Relaxed structures from a DFT study of the reaction Al(CH3)3(g) → Al(CH3)2* + CH3* (dissociative adsorption; Al(CH3)2 goes to the C atom and CH3 to the Si atom) at an atom of a step's edge and a top atom bonded to it (bare C and bare Si) on otherwise H-covered 4H-SiC(0001) with bilayer steps

They can include metastable forms and reference structures, such as a clean host or a free molecule. Learned potentials proposed many of the starting structures, and made any amorphous part.

A slab (AlC83H71Si80), relaxed in r2SCAN+rVV10 with the first 96 atoms held:
235
Lattice="12.2996 0 0 0 21.3035 0 0 0 25" pbc="T T F"
H 0 1.775 6
H 3.075 1.775 6
H 6.15 1.775 6
H 9.225 1.775 6
H 1.537 4.438 6
H 4.612 4.438 6
H 7.687 4.438 6
H 10.762 4.438 6
H 0 7.101 6
H 3.075 7.101 6
H 6.15 7.101 6
H 9.225 7.101 6
H 1.537 9.764 6
H 4.612 9.764 6
H 7.687 9.764 6
H 10.762 9.764 6
H 0 12.427 6
H 3.075 12.427 6
H 6.15 12.427 6
H 9.225 12.427 6
H 1.537 15.09 6
H 4.612 15.09 6
H 7.687 15.09 6
H 10.762 15.09 6
H 0 17.753 6
H 3.075 17.753 6
H 6.15 17.753 6
H 9.225 17.753 6
H 1.537 20.416 6
H 4.612 20.416 6
H 7.687 20.416 6
H 10.762 20.416 6
C 0 1.775 7.08
C 3.075 1.775 7.08
C 6.15 1.775 7.08
C 9.225 1.775 7.08
C 1.537 4.438 7.08
C 4.612 4.438 7.08
C 7.687 4.438 7.08
C 10.762 4.438 7.08
C 0 7.101 7.08
C 3.075 7.101 7.08
C 6.15 7.101 7.08
C 9.225 7.101 7.08
C 1.537 9.764 7.08
C 4.612 9.764 7.08
C 7.687 9.764 7.08
C 10.762 9.764 7.08
C 0 12.427 7.08
C 3.075 12.427 7.08
C 6.15 12.427 7.08
C 9.225 12.427 7.08
C 1.537 15.09 7.08
C 4.612 15.09 7.08
C 7.687 15.09 7.08
C 10.762 15.09 7.08
C 0 17.753 7.08
C 3.075 17.753 7.08
C 6.15 17.753 7.08
C 9.225 17.753 7.08
C 1.537 20.416 7.08
C 4.612 20.416 7.08
C 7.687 20.416 7.08
C 10.762 20.416 7.08
Si 0 0 7.707
Si 3.075 0 7.707
Si 6.15 0 7.707
Si 9.225 0 7.707
Si 1.537 2.663 7.707
Si 4.612 2.663 7.707
Si 7.687 2.663 7.707
Si 10.762 2.663 7.707
Si 0 5.326 7.707
Si 3.075 5.326 7.707
Si 6.15 5.326 7.707
Si 9.225 5.326 7.707
Si 1.537 7.989 7.707
Si 4.612 7.989 7.707
Si 7.687 7.989 7.707
Si 10.762 7.989 7.707
Si 0 10.652 7.707
Si 3.075 10.652 7.707
Si 6.15 10.652 7.707
Si 9.225 10.652 7.707
Si 1.537 13.315 7.707
Si 4.612 13.315 7.707
Si 7.687 13.315 7.707
Si 10.762 13.315 7.707
Si 0 15.978 7.707
Si 3.075 15.978 7.707
Si 6.15 15.978 7.707
Si 9.225 15.978 7.707
Si 1.537 18.641 7.707
Si 4.612 18.641 7.707
Si 7.687 18.641 7.707
Si 10.762 18.641 7.707
C 0 0.007 9.547
C 3.075 0.007 9.547
C 6.15 0.007 9.547
C 9.225 0.007 9.547
C 4.612 2.65 9.579
C 7.688 2.65 9.579
C 1.537 2.65 9.579
C 10.762 2.65 9.579
C 0 5.298 9.603
C 3.074 5.295 9.603
C 6.151 5.299 9.604
C 9.225 5.298 9.602
C 1.537 7.969 9.603
C 4.614 7.971 9.588
C 7.687 7.969 9.604
C 10.762 7.969 9.604
C 3.073 10.647 9.605
C 6.151 10.646 9.607
C 9.226 10.645 9.61
C 12.297 10.646 9.609
C 1.537 13.322 9.593
C 4.612 13.319 9.599
C 7.687 13.321 9.593
C 10.762 13.321 9.595
C 0 15.996 9.6
C 3.075 15.995 9.6
C 6.15 15.995 9.6
C 9.225 15.995 9.6
C 7.687 18.677 9.65
C 10.762 18.677 9.65
C 1.538 18.677 9.65
C 4.612 18.677 9.65
Si 0 1.757 10.172
Si 3.075 1.757 10.172
Si 6.15 1.757 10.171
Si 9.225 1.757 10.172
Si 1.537 4.401 10.231
Si 4.614 4.402 10.228
Si 7.687 4.402 10.23
Si 10.762 4.402 10.23
Si 0 7.068 10.232
Si 3.084 7.07 10.218
Si 6.144 7.074 10.236
Si 9.222 7.068 10.232
Si 7.682 9.749 10.242
Si 10.761 9.746 10.242
Si 1.54 9.752 10.226
Si 0.001 12.432 10.204
Si 3.075 12.425 10.216
Si 6.149 12.425 10.217
Si 9.223 12.43 10.204
Si 1.538 15.099 10.212
Si 4.612 15.097 10.215
Si 7.687 15.098 10.212
Si 10.762 15.101 10.213
Si 0 17.771 10.244
Si 3.075 17.77 10.244
Si 6.15 17.77 10.244
Si 9.225 17.771 10.244
Si 4.613 9.76 10.29
Si 1.538 20.496 10.256
Si 4.612 20.496 10.257
Si 7.687 20.496 10.256
Si 10.762 20.496 10.256
H 0 12.462 11.697
H 3.053 12.477 11.704
H 6.168 12.478 11.705
H 9.226 12.465 11.697
H 1.536 15.093 11.704
H 4.612 15.098 11.706
H 7.689 15.093 11.703
H 10.762 15.093 11.704
H 0 17.737 11.736
H 3.075 17.737 11.736
H 6.15 17.737 11.736
H 9.225 17.737 11.736
C -0.001 1.587 12.049
C 3.075 1.59 12.049
C 6.15 1.589 12.049
C 9.226 1.587 12.048
C 1.535 4.294 12.121
C 4.612 4.296 12.118
C 7.69 4.293 12.119
C 10.762 4.295 12.119
C -0.001 6.995 12.123
C 3.065 6.989 12.125
C 6.159 6.999 12.135
C 9.226 6.994 12.122
C 1.539 9.641 12.115
C 7.684 9.641 12.122
C 10.765 9.637 12.122
C 4.616 9.659 12.106
Si 1.538 0.52 12.346
Si 4.612 0.521 12.346
Si 7.687 0.52 12.346
Si 10.762 0.518 12.346
H 1.566 10.663 12.518
H 7.683 10.663 12.526
H 10.762 10.654 12.539
Si 3.135 8.812 12.574
Si 3.075 3.365 12.719
Si 6.151 3.365 12.718
Si 9.225 3.363 12.719
Si 12.298 3.362 12.72
Si 1.533 6.086 12.732
Si 4.617 6.091 12.718
Si 7.688 6.087 12.73
Si 10.761 6.087 12.733
Si 0.005 8.771 12.744
Si 6.098 8.822 12.703
Si 9.22 8.772 12.741
H 1.538 21.205 13.699
H 4.612 21.206 13.699
H 7.687 21.205 13.699
H 10.762 21.203 13.699
H 4.037 11.786 14.111
H 9.227 3.35 14.21
H 12.297 3.35 14.211
H 3.077 3.353 14.21
H 6.149 3.354 14.209
H 1.537 6.1 14.227
H 4.589 6.087 14.218
H 7.702 6.085 14.226
H 10.764 6.096 14.226
H 3.029 8.7 14.193
H 0.022 8.781 14.24
H 9.238 8.771 14.236
C 6.046 8.872 14.612
H 5.885 9.924 14.91
H 5.293 8.16 14.99
H 6.952 8.567 15.14
C 3.692 11.519 15.112
H 2.653 11.851 15.208
Al 3.818 9.615 15.411
H 4.274 12.085 15.844
H 3.709 7.5 16.868
C 3.585 8.574 17.028
H 2.579 8.727 17.43
H 4.292 8.878 17.805

A slab (AlC83H71Si80), relaxed in r2SCAN+rVV10 with the first 96 atoms held:
235
Lattice="12.2996 0 0 0 21.3035 0 0 0 25" pbc="T T F"
H 0 1.775 6
H 3.075 1.775 6
H 6.15 1.775 6
H 9.225 1.775 6
H 1.537 4.438 6
H 4.612 4.438 6
H 7.687 4.438 6
H 10.762 4.438 6
H 0 7.101 6
H 3.075 7.101 6
H 6.15 7.101 6
H 9.225 7.101 6
H 1.537 9.764 6
H 4.612 9.764 6
H 7.687 9.764 6
H 10.762 9.764 6
H 0 12.427 6
H 3.075 12.427 6
H 6.15 12.427 6
H 9.225 12.427 6
H 1.537 15.09 6
H 4.612 15.09 6
H 7.687 15.09 6
H 10.762 15.09 6
H 0 17.753 6
H 3.075 17.753 6
H 6.15 17.753 6
H 9.225 17.753 6
H 1.537 20.416 6
H 4.612 20.416 6
H 7.687 20.416 6
H 10.762 20.416 6
C 0 1.775 7.08
C 3.075 1.775 7.08
C 6.15 1.775 7.08
C 9.225 1.775 7.08
C 1.537 4.438 7.08
C 4.612 4.438 7.08
C 7.687 4.438 7.08
C 10.762 4.438 7.08
C 0 7.101 7.08
C 3.075 7.101 7.08
C 6.15 7.101 7.08
C 9.225 7.101 7.08
C 1.537 9.764 7.08
C 4.612 9.764 7.08
C 7.687 9.764 7.08
C 10.762 9.764 7.08
C 0 12.427 7.08
C 3.075 12.427 7.08
C 6.15 12.427 7.08
C 9.225 12.427 7.08
C 1.537 15.09 7.08
C 4.612 15.09 7.08
C 7.687 15.09 7.08
C 10.762 15.09 7.08
C 0 17.753 7.08
C 3.075 17.753 7.08
C 6.15 17.753 7.08
C 9.225 17.753 7.08
C 1.537 20.416 7.08
C 4.612 20.416 7.08
C 7.687 20.416 7.08
C 10.762 20.416 7.08
Si 0 0 7.707
Si 3.075 0 7.707
Si 6.15 0 7.707
Si 9.225 0 7.707
Si 1.537 2.663 7.707
Si 4.612 2.663 7.707
Si 7.687 2.663 7.707
Si 10.762 2.663 7.707
Si 0 5.326 7.707
Si 3.075 5.326 7.707
Si 6.15 5.326 7.707
Si 9.225 5.326 7.707
Si 1.537 7.989 7.707
Si 4.612 7.989 7.707
Si 7.687 7.989 7.707
Si 10.762 7.989 7.707
Si 0 10.652 7.707
Si 3.075 10.652 7.707
Si 6.15 10.652 7.707
Si 9.225 10.652 7.707
Si 1.537 13.315 7.707
Si 4.612 13.315 7.707
Si 7.687 13.315 7.707
Si 10.762 13.315 7.707
Si 0 15.978 7.707
Si 3.075 15.978 7.707
Si 6.15 15.978 7.707
Si 9.225 15.978 7.707
Si 1.537 18.641 7.707
Si 4.612 18.641 7.707
Si 7.687 18.641 7.707
Si 10.762 18.641 7.707
C 0 0.006 9.546
C 3.075 0.006 9.546
C 6.15 0.007 9.546
C 9.224 0.007 9.546
C 1.537 2.649 9.578
C 10.762 2.65 9.578
C 4.613 2.65 9.579
C 7.687 2.651 9.579
C 0 5.297 9.601
C 3.074 5.296 9.6
C 6.15 5.296 9.609
C 9.225 5.298 9.602
C 1.537 7.969 9.602
C 4.608 7.976 9.593
C 7.687 7.968 9.605
C 10.762 7.969 9.604
C 0.001 10.645 9.609
C 3.072 10.65 9.608
C 6.155 10.649 9.608
C 9.232 10.646 9.605
C 1.538 13.322 9.593
C 4.613 13.319 9.597
C 7.689 13.322 9.595
C 10.764 13.322 9.593
C -0.001 15.996 9.601
C 3.074 15.995 9.597
C 6.151 15.994 9.604
C 9.225 15.995 9.604
C 1.538 18.677 9.65
C 7.687 18.678 9.648
C 10.763 18.678 9.646
C 4.613 18.676 9.651
Si 0 1.756 10.172
Si 3.074 1.756 10.172
Si 6.15 1.757 10.173
Si 9.225 1.756 10.172
Si 1.537 4.4 10.231
Si 4.606 4.399 10.233
Si 7.691 4.4 10.235
Si 10.764 4.4 10.231
Si 0.003 7.067 10.234
Si 3.075 7.069 10.236
Si 6.137 7.069 10.212
Si 9.228 7.065 10.235
Si 1.542 9.747 10.248
Si 10.769 9.745 10.247
Si 7.695 9.753 10.212
Si 0.003 12.43 10.206
Si 3.074 12.429 10.221
Si 6.149 12.431 10.219
Si 9.229 12.431 10.203
Si 1.538 15.099 10.214
Si 4.607 15.097 10.215
Si 7.688 15.098 10.196
Si 10.764 15.099 10.215
Si 0 17.772 10.245
Si 3.075 17.77 10.245
Si 6.151 17.773 10.247
Si 9.226 17.776 10.244
Si 4.608 9.772 10.283
Si 1.538 20.496 10.257
Si 4.613 20.496 10.258
Si 7.687 20.497 10.257
Si 10.762 20.496 10.257
H 3.062 12.477 11.707
H 6.174 12.479 11.707
H 9.229 12.45 11.688
H 12.296 12.466 11.698
H 1.539 15.096 11.704
H 4.601 15.101 11.7
H 7.692 15.085 11.71
H 10.757 15.09 11.707
H 3.076 17.732 11.737
H 6.155 17.733 11.739
H 9.229 17.746 11.731
H 12.295 17.737 11.737
C 3.075 1.587 12.048
C 6.15 1.588 12.049
C 9.225 1.586 12.048
C 12.298 1.585 12.048
C 1.534 4.29 12.117
C 4.612 4.294 12.119
C 7.69 4.293 12.122
C 10.762 4.293 12.118
C -0.001 6.994 12.121
C 3.064 6.986 12.121
C 9.226 6.994 12.124
C 1.544 9.635 12.119
C 4.601 9.644 12.116
C 7.694 9.639 12.117
C 10.762 9.638 12.124
C 6.157 6.984 12.164
Si 1.537 0.518 12.347
Si 4.612 0.519 12.348
Si 7.687 0.518 12.348
Si 10.762 0.515 12.347
Si 6.09 8.809 12.417
H 1.554 10.65 12.541
H 7.64 10.66 12.516
H 10.76 10.652 12.549
Si 0 3.36 12.72
Si 3.071 3.362 12.72
Si 6.149 3.363 12.722
Si 9.228 3.359 12.721
Si 1.536 6.085 12.734
Si 4.586 6.082 12.742
Si 10.769 6.086 12.735
Si 3.108 8.79 12.738
Si 7.707 6.077 12.751
Si 0.011 8.773 12.752
Si 9.233 8.767 12.755
H 1.538 21.201 13.698
H 4.613 21.202 13.699
H 7.687 21.2 13.699
H 10.76 21.199 13.699
H 8.222 12.424 13.838
H 5.318 14.025 13.757
H 9.748 13.323 13.862
H 9.663 16.679 13.906
H 8.107 17.519 13.899
H 5.257 15.78 13.959
Al 7.721 14.957 14.075
H 3.074 3.349 14.21
H 9.227 3.348 14.211
H 12.297 3.348 14.21
H 6.149 3.352 14.212
H 1.53 6.087 14.225
H 4.596 6.077 14.233
H 7.713 6.076 14.241
H 10.762 6.094 14.226
H -0.001 8.77 14.242
H 3.076 8.759 14.228
H 9.212 8.777 14.244
C 8.735 13.288 14.269
C 5.777 14.872 14.273
C 8.648 16.663 14.31
H 8.833 13.082 15.343
H 5.557 14.738 15.34
H 8.741 16.844 15.389
